Crystal record: Ca2Mn3ReO16 (Cm)

This crystal was derived from MgMn2O8 (P-3m1; itself a constructed crystal) by replacing Mg by Ca, then replacing 25% of the Mn by Re in an ordered pattern.

How was it computed?
The geometry is from r2SCAN+D3(BJ) (500 eV cutoff) under symmetry constraints. Single-point runs followed with the hybrid HSE06+D3(BJ).

Computing times, on virtual CPUs of a shared Intel Xeon server
Method | k-points | One run
r2SCAN+D3(BJ) | 4×4×4 | 4.3 min on 2 CPUs
r2SCAN+rVV10 | 4×4×4 | 2.7 min on 1 CPU
HSE06+D3(BJ) | 2×2×2 | 2.1 min on 1 CPU
DD-r2SCANH+SOC | 2×2×2 | 6.4 min on 4 CPUs
One run is the wall time to compute the 22-atom cell from scratch, at fixed geometry with those k-points, plus any analysis of its bands, orbitals and charges, which differs between methods. One run of DD-r2SCANH+SOC leaves out the run for its permittivity.

The properties listed below are for a state with no moment on Mn. Spin-orbit coupling is left out of the properties listed below, though the crystal holds Re. The formation energy's elemental references include antiferromagnetic fcc Mn.

What does the calculation predict?
Band gap (eV): r2SCAN+D3(BJ) gives 2.01, HSE06+D3(BJ) gives 3.03
Formation energy (eV/atom): r2SCAN+D3(BJ) gives −1.777
Volume per atom (Å³): r2SCAN+D3(BJ) gives 14.68

In r2SCAN+D3(BJ) the gap is indirect; the valence edge is mainly O p; the conduction edge is mainly Mn d and O p. The hybrid DD-r2SCANH+SOC in a DFT program disagrees on the band gap, giving 4.48 eV.

What is known of its stability?
At 0 K, rVV10 in a DFT program finds no imaginary vibration at the zone centre.

Where are the atoms?
data_Ca2Mn3ReO16
_symmetry_space_group_name_H-M 'Cm'
_symmetry_Int_Tables_number 8
_cell_length_a 14.513
_cell_length_b 6.107
_cell_length_c 10.053
_cell_angle_alpha 90
_cell_angle_beta 133.55
_cell_angle_gamma 90
loop_
_atom_site_label
_atom_site_fract_x
_atom_site_fract_y
_atom_site_fract_z
O1 0.3317 0 0.6767
O2 0.3337 0 0.1658
O3 0.668 0 0.3335
O4 0.667 0 0.8387
O5 0.4118 0.2328 0.5334
O6 0.4052 0.2151 0.029
O7 0.092 0.2852 0.4635
O8 0.0969 0.2852 0.9771
O9 0.1772 0 0.2981
O10 0.1892 0 0.8149
O11 0.8076 0 0.6826
O12 0.8133 0 0.1901
Ca1 0.9949 0 0.9919
Ca2 0.0056 0 0.5007
Re1 0.3331 0 0.5086
Mn1 0.3334 0 0.0089
Mn2 0.6646 0 0.4863
Mn3 0.6688 0 0.9969